Relaxed structures from a DFT study of these cases:
- an O vacancy with added N near the interface of amorphous Al2O3 on bixbyite In2O3(001)
- an O vacancy near the interface of amorphous Al2O3 on bixbyite In2O3(001)

They can include metastable forms and reference structures, such as a clean host or a free molecule. Learned potentials proposed many of the starting structures, and made any amorphous part.

A periodic cell (Al44In48NO137, charge +1), relaxed in r2SCAN:
230
Lattice="10.1571 0 0 0 10.1571 0 0 0 26.5713" pbc="T T T"
O 9.582 3.206 0.003
O 6.51 4.025 0.126
O 1.957 4.483 0.24
O 3.886 9.449 0.349
In 2.686 7.75 0.968
In 7.874 2.677 1.136
In 0.1 4.938 1.09
In 0.218 9.812 1.08
In 2.707 2.779 1.243
In 7.61 7.736 1.152
In 5.29 0.55 1.263
In 5.355 5.421 1.272
O 9.319 1.226 2.099
O 1.211 6.425 2.141
O 6.318 9.083 2.139
O 4.205 4.02 2.229
O 4.016 6.779 2.348
O 1.728 9.155 2.417
O 3.664 1.329 2.549
O 8.743 4.124 2.49
O 6.798 6.329 2.533
O 9.081 8.645 2.472
O 6.504 1.729 2.629
O 1.371 3.633 2.679
In 7.833 0.113 3.33
In 2.661 5.24 3.325
In 9.976 2.673 3.687
In 0.487 7.752 3.656
In 5.521 7.756 3.677
In 4.921 2.672 3.769
In 2.661 0.154 3.995
In 7.798 5.223 4.067
O 1.35 1.707 4.833
O 6.443 3.682 4.828
O 9.107 6.812 4.808
O 4.004 8.726 4.76
O 8.74 1.273 4.871
O 3.66 4.141 4.908
O 1.732 6.356 4.887
O 6.79 9.193 4.857
O 6.321 6.441 5.244
O 1.248 9.113 5.21
O 4.094 1.339 5.281
O 9.212 4.034 5.268
In 0.153 0.501 6.222
In 2.684 2.712 6.224
In 7.777 2.704 6.23
In 5.22 4.907 6.241
In 0.156 5.594 6.226
In 2.668 7.786 6.216
In 7.753 7.785 6.212
In 5.225 9.971 6.204
O 6.329 1.374 7.178
O 1.271 4.061 7.207
O 4.097 6.451 7.201
O 9.18 9.128 7.17
O 3.634 9.221 7.545
O 1.712 1.294 7.582
O 9.113 1.739 7.644
O 6.798 4.136 7.56
O 8.732 6.372 7.563
O 6.404 8.76 7.624
O 4.02 3.676 7.674
O 1.336 6.83 7.653
In 7.742 0.184 8.383
In 2.683 5.26 8.429
In 4.849 7.813 8.744
In 0.497 2.727 8.752
In 5.569 2.719 8.767
In 9.946 7.801 8.755
In 2.675 0.188 9.103
In 7.767 5.262 9.092
O 6.398 6.837 9.828
O 6.785 1.296 9.946
O 4.011 1.762 9.931
O 9.117 3.692 9.857
O 1.316 8.783 9.891
O 8.705 9.237 9.91
O 1.719 4.16 9.988
O 3.621 6.406 9.975
O 6.356 4.084 10.304
O 4.079 9.173 10.321
O 1.255 1.407 10.352
O 9.189 6.473 10.356
In 7.675 7.837 11.24
In 0.085 10.06 11.248
In 5.183 0.562 11.321
In 2.693 2.726 11.345
In 7.774 2.734 11.262
In 0.148 4.907 11.29
In 5.229 5.621 11.273
In 2.679 7.845 11.302
O 4.15 4.067 12.215
O 6.245 9.159 12.248
O 9.16 1.403 12.37
O 1.244 6.441 12.402
O 6.414 1.846 12.648
O 8.75 4.142 12.603
O 6.775 6.402 12.601
O 9.014 8.857 12.582
O 1.645 9.242 12.628
O 4.007 6.887 12.71
O 3.635 1.338 12.838
O 1.367 3.687 12.752
In 7.62 0.175 13.446
In 2.751 5.286 13.445
In 0.292 7.838 13.644
In 9.999 2.74 13.874
In 4.94 2.757 13.892
In 5.518 7.747 13.931
In 7.876 5.329 14.093
In 2.577 0.107 14.234
O 8.925 7.023 14.809
O 3.74 4.162 14.866
O 6.963 8.971 14.913
O 4.148 9.053 14.957
O 1.073 1.428 15.059
O 6.771 3.571 15.123
O 8.685 1.143 15.198
O 5.826 1.256 15.252
O 9.373 4.208 15.257
O 6.201 6.15 15.301
O 1.044 8.924 15.351
O 2.417 6.37 15.484
Al 7.281 2.01 15.848
Al 7.999 8.06 15.947
Al 4.79 0.109 16.069
Al 10.104 0.226 16.052
O 3.349 1.129 16.253
Al 6.216 4.75 16.334
O 1.584 3.889 16.446
Al 3.11 4.913 16.37
Al 1.49 7.513 16.448
Al 1.952 2.094 16.72
Al 0 4.82 16.666
O 9.148 9.078 16.906
O 4.761 4.184 17.147
O 0.071 6.57 17.088
O 7.135 7.564 17.407
O 0.633 1.1 17.494
O 7.667 4.792 17.47
O 7.398 2.017 17.619
O 5.586 9.826 17.567
O 2.644 5.61 18.037
O 1.469 8.451 17.968
Al 9.853 8.077 18.334
O 2.606 2.818 18.428
O 10.018 4.117 18.356
Al 7.642 6.255 18.444
Al 4.338 3.22 18.563
Al 8.312 3.352 18.623
Al 5.861 8.238 18.587
Al 6.53 0.748 18.653
Al 1.621 4.293 18.802
O 4.1 7.941 18.907
Al 0.525 0.723 19.213
Al 2.539 8.721 19.339
O 5.089 1.77 19.388
O 6.22 6.534 19.399
Al 3.459 6.251 19.547
O 8.95 6.881 19.477
O 6.786 9.385 19.643
O 9.716 9.419 19.595
O 6.974 3.795 19.746
O 4.398 4.526 19.729
O 2.292 0.295 19.762
N 9.214 2.049 19.805
O 7.878 1.259 20.043
O 2.105 7.34 20.333
O 2.059 4.862 20.438
Al 5.972 5.248 20.616
Al 8.271 9.668 20.712
Al 3.891 0.99 20.767
Al 6.407 2.561 20.957
O 4.348 6.312 21.23
Al 8.606 6.69 21.282
Al 3.652 4.203 21.446
O 3.096 2.437 21.527
O 5.535 1.175 21.727
Al 9.197 2.238 21.707
O 7.352 5.577 21.733
Al 1.692 6.185 21.703
O 3.713 9.49 21.74
O 5.432 3.92 21.842
O 7.914 8.269 21.823
O 9.207 0.463 22.041
O 10.091 6.069 22.031
O 7.667 2.821 22.184
Al 4.022 7.734 22.234
O 0.183 3.346 22.442
O 2.563 4.631 22.835
O 1.498 0.951 22.941
Al 1.851 2.82 22.852
O 2.438 7.344 22.898
Al 6.915 4.183 23.136
Al 2.942 10.14 23.205
Al 0.038 0.031 23.442
Al 9.981 4.91 23.431
Al 6.968 8.255 23.387
Al 5.752 1.163 23.488
O 5.241 7.749 23.52
O 0.125 8.525 23.965
O 6.934 9.999 23.978
O 4.127 0.891 24.12
O 6.147 2.708 24.199
O 8.444 4.608 24.172
O 6.138 5.389 24.176
O 7.976 7.322 24.454
O 1.618 3.114 24.609
O 0.863 5.854 24.574
Al 1.773 7.689 24.579
O 2.489 9.35 24.662
O 9.504 1.033 24.79
Al 4.847 6.339 24.926
Al 2.351 4.833 25.118
Al 7.505 5.744 25.295
Al 7.938 0.328 25.395
O 4.136 4.573 25.354
Al 9.468 7.727 25.415
O 3.156 6.803 25.46
Al 0.465 2.223 25.614
Al 5.277 3.245 25.62
Al 3.239 0.455 25.764
O 6.042 6.719 26.306
O 0.896 8.05 26.334
O 8.625 9.118 26.311
O 4.223 1.984 26.442
O 1.601 1.146 26.545
O 6.948 1.155 26.525
O 8.809 6.306 26.562

A periodic cell (Al44In48NO137, charge +3, net moment 2 μB), relaxed in r2SCAN:
230
Lattice="10.1571 0 0 0 10.1571 0 0 0 26.5713" pbc="T T T"
O 1.772 4.266 0.019
O 8.823 6.379 0.042
O 6.466 4.133 0.1
O 3.823 9.618 0.296
In 2.699 7.943 1.02
In 7.817 2.732 1.126
In 0.048 4.934 1.127
In 0.159 9.896 1.066
In 5.27 0.635 1.225
In 2.673 2.767 1.197
In 7.59 7.807 1.179
In 5.363 5.501 1.323
O 9.29 1.286 2.07
O 1.229 6.46 2.055
O 6.267 9.145 2.131
O 4.133 4.087 2.162
O 4 6.861 2.343
O 1.678 9.252 2.405
O 3.624 1.373 2.517
O 8.691 4.15 2.494
O 9.058 8.704 2.481
O 6.466 1.789 2.617
O 1.322 3.682 2.602
O 6.798 6.39 2.555
In 7.782 0.156 3.328
In 2.636 5.276 3.306
In 0.451 7.768 3.632
In 4.87 2.713 3.746
In 9.951 2.699 3.676
In 5.501 7.804 3.694
In 2.639 0.187 4.002
In 7.758 5.236 4.085
O 8.716 1.286 4.847
O 1.316 1.727 4.8
O 6.401 3.694 4.82
O 1.686 6.372 4.847
O 9.081 6.817 4.796
O 3.96 8.743 4.758
O 3.619 4.155 4.872
O 6.762 9.21 4.86
O 6.279 6.451 5.242
O 1.215 9.117 5.185
O 4.069 1.35 5.254
O 9.172 4.033 5.258
In 0.112 0.487 6.196
In 2.65 2.707 6.204
In 7.737 2.691 6.218
In 5.182 4.906 6.231
In 0.12 5.585 6.213
In 2.625 7.782 6.207
In 7.719 7.778 6.205
In 5.182 9.968 6.208
O 6.304 1.35 7.152
O 1.231 4.04 7.177
O 4.053 6.438 7.197
O 9.153 9.101 7.17
O 1.682 1.26 7.542
O 3.604 9.19 7.539
O 9.072 1.701 7.619
O 3.984 3.661 7.64
O 6.75 4.115 7.555
O 8.675 6.341 7.554
O 1.292 6.807 7.635
O 6.363 8.722 7.628
In 7.72 0.13 8.367
In 2.643 5.228 8.401
In 0.466 2.672 8.713
In 5.525 2.688 8.733
In 9.876 7.74 8.75
In 4.82 7.768 8.751
In 2.623 0.129 9.074
In 7.711 5.228 9.088
O 9.084 3.652 9.802
O 6.744 1.239 9.882
O 3.986 1.699 9.87
O 1.687 4.098 9.945
O 6.358 6.806 9.912
O 1.264 8.692 9.888
O 8.633 9.139 9.937
O 3.591 6.326 9.977
O 1.218 1.302 10.311
O 6.314 4.039 10.32
O 4.003 9.091 10.318
O 9.116 6.404 10.365
In 5.19 0.452 11.229
In 7.776 2.644 11.171
In 0.11 4.841 11.242
In 0.038 9.916 11.228
In 2.64 2.637 11.259
In 5.214 5.603 11.303
In 2.595 7.726 11.271
In 7.66 7.744 11.341
O 9.137 1.28 12.195
O 4.078 4.061 12.197
O 6.207 9.072 12.269
O 1.114 6.38 12.419
O 6.425 1.758 12.544
O 8.746 4.035 12.564
O 3.663 1.252 12.687
O 1.317 3.593 12.666
O 3.927 6.844 12.726
O 9.019 8.708 12.707
O 1.547 9.061 12.668
O 6.71 6.308 12.834
In 7.615 0.086 13.43
In 2.628 5.175 13.367
In 4.987 2.756 13.621
In 9.938 2.546 13.773
In 0.299 7.721 13.882
In 5.359 7.679 14.036
In 2.579 10.15 14.005
In 8.075 5.232 14.088
O 1.442 1.555 14.74
O 8.483 1.394 14.841
O 3.53 3.697 14.858
O 6.809 8.909 14.938
O 6.716 3.822 15.042
O 8.817 6.947 15.033
O 4.071 9.245 15.075
O 5.673 1.497 15.21
O 2.236 6.116 15.218
O 9.512 4.074 15.272
O 5.022 6.005 15.544
Al 7.221 2.187 15.683
Al 2.458 2.556 15.723
O 1.232 8.584 15.694
Al 7.933 8.162 16.025
Al 4.756 0.339 16.093
Al 3.429 5.088 16.204
Al 6.014 4.814 16.323
Al 1.798 7.104 16.645
O 1.847 3.888 16.652
Al 0.209 4.499 16.705
O 3.388 1.391 16.773
O 8.93 9.162 16.965
Al 0.414 9.475 17.054
O 4.706 4.058 17.241
O 0.311 6.186 17.248
O 7.447 5.009 17.389
O 6.889 7.586 17.38
O 5.732 0.003 17.477
O 7.332 2.226 17.477
O 3.073 6.184 17.619
O 0.847 0.819 17.706
Al 2.354 1.282 18.258
O 9.764 3.752 18.308
O 1.362 8.219 18.254
Al 7.993 3.599 18.376
Al 5.855 8.632 18.363
Al 7.359 6.359 18.521
Al 6.659 1 18.642
O 4.203 8.217 18.637
Al 4.214 3.352 18.752
Al 0.278 6.767 18.92
O 2.475 2.9 18.964
Al 3.995 6.428 19.147
Al 2.709 8.714 19.419
O 5.212 1.976 19.474
Al 0.978 3.775 19.49
O 5.885 6.521 19.475
O 3.009 0.29 19.562
O 8.747 6.624 19.585
O 6.74 9.557 19.593
O 6.988 4.013 19.751
O 4.153 4.699 19.858
O 1.1 5.511 19.878
O 9.563 9.236 19.948
O 7.91 1.529 20.003
O 2.855 7.248 20.445
N 0.211 8.461 20.515
Al 4.225 0.963 20.83
Al 6.591 2.621 20.932
O 0.468 2.82 20.926
Al 6.011 5.335 20.858
Al 7.953 9.765 20.875
Al 9.102 2.048 21.301
Al 8.62 6.714 21.472
O 3.337 2.371 21.631
Al 1.654 6.196 21.584
O 5.847 1.108 21.743
Al 3.904 4.254 21.66
O 4.594 6.023 21.831
O 3.807 9.496 21.784
O 5.603 3.807 21.854
O 7.383 5.619 21.906
O 7.729 8.276 21.862
O 9.063 0.457 22.04
O 7.945 2.988 22.123
O 2.245 4.564 22.122
O 10.093 6.023 22.208
Al 3.974 7.643 22.229
Al 1.674 2.766 22.333
O 1.429 0.977 22.809
O 2.368 7.299 22.898
Al 2.951 0.118 23.119
Al 7.093 4.2 23.207
Al 10.135 0.095 23.418
Al 5.803 1.191 23.527
Al 6.897 8.274 23.487
O 5.175 7.804 23.621
Al 10.112 4.997 23.718
O 0.774 3.35 23.863
O 0.085 8.595 23.959
O 6.907 10.006 24.047
O 4.133 1.022 24.055
O 6.261 2.739 24.19
O 8.517 4.681 24.29
O 6.178 5.339 24.267
O 7.969 7.345 24.492
Al 1.744 7.863 24.556
O 2.505 9.464 24.564
O 0.935 6.068 24.738
O 9.443 1.078 24.758
Al 4.908 6.438 24.878
O 4.018 4.666 25.081
Al 7.927 0.378 25.421
Al 0.339 2.432 25.414
Al 2.427 5.316 25.428
Al 7.51 5.767 25.396
Al 9.459 7.801 25.449
Al 5.268 3.407 25.504
O 3.198 6.952 25.576
Al 3.231 0.614 25.669
O 1.617 1.405 26.254
O 6.032 6.779 26.321
O 0.906 8.233 26.33
O 8.6 9.169 26.332
O 4.249 2.133 26.369
O 6.93 1.202 26.534
O 9.477 3.278 26.529

A periodic cell (Al44In48NO137, charge +1), relaxed in r2SCAN:
230
Lattice="10.1571 0 0 0 10.1571 0 0 0 26.5713" pbc="T T T"
O 8.817 6.34 0.048
O 6.462 4.081 0.131
O 1.839 4.376 0.11
O 3.817 9.627 0.29
In 2.7 7.935 0.99
In 0.141 9.861 1.046
In 7.832 2.695 1.096
In 0.05 4.918 1.116
In 7.564 7.794 1.134
In 5.273 0.644 1.194
In 2.677 2.77 1.163
In 5.349 5.482 1.3
O 9.291 1.255 2.076
O 1.202 6.455 2.079
O 6.253 9.134 2.116
O 4.131 4.082 2.179
O 3.987 6.854 2.33
O 1.669 9.239 2.397
O 3.617 1.372 2.507
O 8.687 4.127 2.481
O 6.783 6.381 2.54
O 9.035 8.681 2.464
O 6.463 1.777 2.608
O 1.321 3.654 2.61
In 7.771 0.14 3.315
In 2.618 5.266 3.296
In 0.437 7.762 3.626
In 4.861 2.705 3.736
In 9.94 2.685 3.67
In 5.487 7.797 3.676
In 2.625 0.183 3.987
In 7.746 5.228 4.067
O 8.697 1.279 4.847
O 1.302 1.718 4.806
O 6.388 3.688 4.819
O 9.063 6.813 4.797
O 3.947 8.737 4.754
O 3.606 4.15 4.877
O 1.676 6.364 4.855
O 6.746 9.203 4.854
O 6.264 6.444 5.234
O 1.199 9.114 5.182
O 4.054 1.345 5.25
O 9.157 4.03 5.253
In 0.097 0.486 6.203
In 2.635 2.706 6.209
In 7.72 2.691 6.223
In 5.166 4.903 6.234
In 0.102 5.584 6.217
In 2.61 7.78 6.21
In 7.7 7.774 6.207
In 5.166 9.964 6.209
O 6.283 1.351 7.158
O 1.214 4.041 7.182
O 4.04 6.438 7.205
O 9.129 9.105 7.17
O 1.665 1.265 7.546
O 3.584 9.195 7.54
O 9.056 1.706 7.623
O 3.969 3.661 7.647
O 6.734 4.117 7.562
O 8.656 6.343 7.56
O 1.271 6.808 7.637
O 6.343 8.721 7.629
In 7.696 0.139 8.386
In 2.627 5.232 8.42
In 0.444 2.683 8.733
In 5.505 2.694 8.759
In 9.858 7.749 8.763
In 4.798 7.775 8.77
In 2.606 0.14 9.09
In 7.687 5.237 9.109
O 9.055 3.662 9.818
O 6.718 1.253 9.897
O 3.958 1.717 9.893
O 6.334 6.814 9.926
O 1.248 8.708 9.877
O 8.614 9.15 9.939
O 1.663 4.107 9.952
O 3.569 6.343 9.991
O 1.196 1.321 10.309
O 6.284 4.055 10.332
O 3.993 9.107 10.318
O 9.094 6.419 10.37
In 7.745 2.661 11.216
In 0.019 9.942 11.247
In 5.149 0.473 11.28
In 2.609 2.644 11.306
In 0.089 4.864 11.267
In 5.188 5.613 11.348
In 2.578 7.754 11.3
In 7.626 7.763 11.364
O 9.121 1.313 12.207
O 4.042 4.073 12.234
O 6.189 9.098 12.29
O 1.099 6.407 12.432
O 6.372 1.783 12.568
O 8.714 4.073 12.582
O 1.539 9.114 12.626
O 3.602 1.238 12.725
O 1.288 3.639 12.67
O 3.915 6.86 12.746
O 8.987 8.735 12.7
O 6.694 6.329 12.841
In 2.599 5.207 13.437
In 7.585 0.095 13.479
In 4.904 2.741 13.682
In 9.924 2.611 13.815
In 0.255 7.751 13.885
In 8.048 5.262 14.134
In 5.329 7.681 14.11
In 2.488 10.126 14.116
O 1.431 1.639 14.743
O 8.451 1.467 14.812
O 3.467 3.731 14.905
O 6.664 3.832 15.02
O 6.806 8.887 14.977
O 8.8 6.971 15.065
O 4.059 9.241 15.117
O 5.646 1.456 15.217
O 9.563 4.208 15.28
O 2.253 6.238 15.262
O 1.195 8.743 15.498
O 5.037 6.021 15.566
Al 7.17 2.208 15.665
Al 2.381 2.604 15.834
Al 7.953 8.191 16.101
Al 4.745 0.32 16.168
Al 3.391 5.154 16.275
Al 6.001 4.8 16.353
O 1.822 4.024 16.699
Al 1.874 7.316 16.68
O 3.383 1.399 16.786
Al 0.188 4.698 16.767
O 8.969 9.336 16.816
Al 0.461 9.656 16.991
O 4.667 4.09 17.261
O 7.265 2.261 17.412
O 7.433 4.958 17.398
O 0.363 6.41 17.357
O 6.999 7.581 17.511
O 5.76 10.126 17.535
O 0.818 1.086 17.568
O 3.134 6.302 17.649
O 1.735 8.665 17.876
Al 2.341 1.261 18.283
O 9.747 3.827 18.291
Al 7.993 3.5 18.477
Al 5.925 8.625 18.506
Al 6.739 1.01 18.614
Al 7.333 6.231 18.608
Al 4.226 3.385 18.793
O 4.256 8.318 18.833
O 2.504 2.909 18.956
Al 0.217 6.862 19.109
Al 4.037 6.514 19.185
Al 0.986 3.775 19.448
O 5.236 1.994 19.457
Al 2.538 8.724 19.53
O 2.962 0.334 19.623
O 5.902 6.596 19.588
O 9.763 8.727 19.617
O 7.034 9.61 19.569
O 7.972 1.899 19.737
O 8.709 6.384 19.694
O 6.905 4.142 19.751
O 4.198 4.735 19.907
O 1.13 5.465 19.855
N 0.876 8.131 20.343
O 3.031 7.172 20.547
Al 8.428 9.293 20.637
Al 4.197 0.966 20.816
Al 6.553 2.634 20.878
O 0.457 2.801 20.885
Al 5.954 5.313 20.918
Al 9.082 1.999 21.153
Al 1.578 6.296 21.498
Al 8.614 6.496 21.502
O 3.316 2.376 21.647
O 5.81 1.123 21.687
Al 3.87 4.255 21.713
O 9.172 0.338 21.753
O 7.872 8.114 21.844
O 3.813 9.486 21.807
O 5.58 3.744 21.889
O 7.326 5.523 22.014
O 4.608 5.934 22.014
O 7.944 2.874 22.097
O 2.2 4.582 22.125
O 10.079 5.913 22.246
Al 3.947 7.595 22.19
Al 1.651 2.787 22.292
O 1.417 0.982 22.804
O 2.361 7.279 22.932
Al 2.943 0.12 23.1
Al 7.1 4.086 23.206
Al 10.122 0.048 23.274
Al 6.947 8.217 23.413
Al 5.811 1.139 23.451
O 5.228 7.766 23.591
Al 10.128 4.948 23.736
O 0.802 3.33 23.89
O 0.075 8.587 23.939
O 4.153 0.999 24.047
O 6.939 9.953 23.968
O 6.306 2.642 24.204
O 8.528 4.602 24.309
O 6.165 5.177 24.352
O 7.968 7.275 24.48
Al 1.75 7.878 24.524
O 9.415 1.035 24.636
O 2.496 9.477 24.562
O 0.877 6.078 24.783
Al 4.908 6.395 24.802
O 3.97 4.642 25.022
Al 0.312 2.346 25.344
Al 7.926 0.326 25.354
Al 5.293 3.443 25.432
Al 2.409 5.333 25.402
Al 7.526 5.71 25.388
Al 9.479 7.74 25.41
Al 3.243 0.617 25.638
O 3.206 6.952 25.559
O 1.621 1.41 26.226
O 6.026 6.742 26.297
O 0.907 8.226 26.327
O 8.607 9.124 26.288
O 4.266 2.145 26.352
O 6.98 1.125 26.537
O 9.532 3.211 26.527

A periodic cell (Al44In48NO137, net moment 1 μB), relaxed in r2SCAN:
230
Lattice="10.1571 0 0 0 10.1571 0 0 0 26.5713" pbc="T T T"
O 1.58 1.073 0.006
O 9.587 3.176 -0.002
O 6.559 4.006 0.139
O 1.957 4.517 0.209
O 3.872 9.409 0.336
In 2.651 7.715 0.934
In 0.095 4.933 1.04
In 0.206 9.787 1.084
In 7.882 2.661 1.15
In 2.71 2.789 1.196
In 5.301 5.386 1.195
In 7.591 7.707 1.151
In 5.268 0.525 1.262
O 9.309 1.205 2.108
O 1.185 6.404 2.137
O 6.304 9.062 2.139
O 4.199 3.996 2.233
O 3.99 6.754 2.31
O 1.717 9.121 2.418
O 3.648 1.312 2.539
O 8.759 4.117 2.486
O 6.759 6.287 2.509
O 9.065 8.62 2.474
O 6.495 1.702 2.635
O 1.376 3.605 2.655
In 7.821 0.091 3.333
In 2.65 5.215 3.308
In 9.983 2.657 3.68
In 0.48 7.728 3.654
In 5.505 7.717 3.657
In 4.91 2.65 3.762
In 2.657 0.13 3.984
In 7.785 5.2 4.047
O 1.349 1.686 4.834
O 6.439 3.654 4.828
O 9.101 6.785 4.804
O 4.001 8.696 4.751
O 8.742 1.248 4.872
O 3.653 4.119 4.908
O 1.73 6.331 4.881
O 6.785 9.161 4.855
O 6.317 6.415 5.234
O 1.248 9.09 5.212
O 4.093 1.31 5.278
O 9.208 4.011 5.261
In 0.154 0.479 6.224
In 2.686 2.687 6.227
In 7.778 2.678 6.229
In 5.22 4.879 6.238
In 0.156 5.566 6.224
In 2.672 7.758 6.215
In 7.753 7.758 6.209
In 5.229 9.944 6.202
O 6.336 1.345 7.181
O 1.271 4.034 7.211
O 4.103 6.424 7.2
O 9.183 9.103 7.178
O 3.643 9.191 7.543
O 1.719 1.267 7.586
O 9.118 1.715 7.647
O 6.803 4.112 7.561
O 8.735 6.348 7.557
O 6.413 8.735 7.625
O 4.026 3.648 7.676
O 1.34 6.803 7.651
In 7.754 0.153 8.402
In 2.689 5.233 8.437
In 0.503 2.692 8.766
In 5.58 2.696 8.776
In 4.866 7.784 8.752
In 9.955 7.777 8.761
In 2.687 0.16 9.106
In 7.773 5.241 9.095
O 6.424 6.825 9.842
O 6.802 1.278 9.943
O 4.022 1.733 9.934
O 9.127 3.664 9.872
O 1.335 8.754 9.889
O 8.73 9.211 9.94
O 1.721 4.124 9.991
O 3.64 6.377 9.97
O 6.374 4.063 10.311
O 9.201 6.433 10.336
O 4.098 9.15 10.319
O 1.261 1.362 10.362
In 5.204 0.535 11.325
In 7.8 2.714 11.278
In 0.153 4.883 11.306
In 5.261 5.613 11.286
In 2.69 7.822 11.302
In 7.737 7.794 11.283
In 0.127 9.995 11.306
In 2.687 2.684 11.35
O 4.145 4.045 12.178
O 6.292 9.139 12.235
O 1.246 6.434 12.347
O 9.194 1.377 12.38
O 6.433 1.823 12.627
O 6.815 6.372 12.617
O 8.771 4.124 12.651
O 4.039 6.886 12.692
O 9.105 8.769 12.652
O 1.694 9.198 12.664
O 1.378 3.659 12.769
O 3.634 1.321 12.853
In 7.685 0.145 13.427
In 2.746 5.282 13.397
In 4.943 2.767 13.843
In 0.419 7.748 13.807
In 10.003 2.742 13.929
In 5.521 7.764 13.933
In 7.899 5.326 14.161
In 2.564 0.089 14.28
O 3.901 4.321 14.834
O 8.948 6.99 14.901
O 6.989 8.978 14.879
O 4.167 9.078 15.009
O 1.082 1.441 15.097
O 6.744 3.595 15.07
O 8.695 1.139 15.201
O 5.818 1.282 15.186
O 2.139 6.313 15.249
O 6.142 6.183 15.272
O 9.373 4.18 15.364
O 1.123 8.93 15.442
Al 7.275 2.027 15.786
Al 8.004 8.088 15.94
Al 4.784 0.197 16.07
Al 10.15 0.193 16.097
Al 6.027 4.746 16.236
O 3.356 1.21 16.3
Al 3.107 4.979 16.301
O 1.65 3.92 16.434
Al 0.093 4.798 16.746
Al 1.728 7.358 16.664
Al 1.925 2.131 16.762
O 9.14 9.07 16.918
O 4.661 4.109 17.157
O 0.192 6.525 17.249
O 7.476 4.884 17.375
O 7.059 7.635 17.355
O 0.627 1.103 17.536
O 5.65 9.981 17.528
O 7.344 2.098 17.553
O 3.033 6.242 17.607
O 1.448 8.572 17.997
Al 9.849 8.11 18.34
Al 8.028 3.507 18.426
O 9.801 3.977 18.363
Al 7.472 6.31 18.392
O 2.453 2.842 18.502
Al 5.881 8.423 18.483
Al 4.175 3.233 18.597
Al 6.541 0.866 18.709
O 4.195 8.208 18.943
O 5.963 6.504 19.244
Al 0.74 0.667 19.263
Al 3.79 6.41 19.312
Al 2.593 8.753 19.304
O 5.018 1.828 19.388
O 8.785 6.942 19.43
Al 1.129 3.628 19.456
O 6.837 9.425 19.576
O 9.733 9.481 19.63
O 6.913 3.923 19.71
O 4.217 4.586 19.713
O 2.446 0.279 19.768
O 7.707 1.453 20.037
O 2.189 7.261 20.127
N 0.243 2.191 20.217
O 1.847 4.741 20.639
Al 5.9 5.285 20.61
Al 8.228 9.857 20.674
Al 3.933 1.006 20.778
Al 6.489 2.567 20.919
O 4.38 6.355 21.2
Al 8.502 6.811 21.242
O 3.071 2.425 21.523
Al 3.613 4.22 21.5
Al 1.557 6.321 21.467
O 5.544 1.211 21.74
Al 9.284 2.281 21.72
O 7.255 5.707 21.698
O 5.428 3.928 21.785
O 7.849 8.389 21.798
O 3.728 9.481 21.773
O 10.001 6.158 21.959
O 9.111 0.528 22.085
O 7.754 2.979 22.114
Al 4.003 7.724 22.23
O 0.212 3.379 22.65
O 2.36 7.302 22.766
O 1.462 0.924 22.943
Al 1.904 2.796 22.951
Al 6.889 4.228 23.096
O 2.808 4.453 23.088
Al 2.917 10.133 23.195
Al 10.144 0.032 23.424
Al 9.939 4.981 23.39
Al 6.925 8.302 23.362
Al 5.709 1.177 23.491
O 5.206 7.76 23.535
O 0.103 8.521 23.942
O 6.88 10.019 24.005
O 4.082 0.903 24.122
O 8.405 4.69 24.137
O 6.142 2.725 24.172
O 6.092 5.396 24.159
O 7.94 7.37 24.433
O 0.882 5.827 24.51
Al 1.742 7.629 24.501
O 2.497 9.286 24.627
O 1.73 2.975 24.725
O 9.484 1.004 24.81
Al 4.845 6.369 24.922
Al 2.424 4.769 25.047
Al 7.477 5.785 25.261
Al 7.908 0.328 25.403
O 3.141 6.769 25.363
Al 9.439 7.754 25.403
Al 0.465 2.17 25.628
Al 5.325 3.215 25.649
O 4.214 4.595 25.578
Al 3.213 0.414 25.753
O 6.05 6.739 26.293
O 0.878 8.025 26.309
O 8.602 9.121 26.325
O 4.229 1.948 26.444
O 6.922 1.167 26.527
O 8.797 6.315 26.527
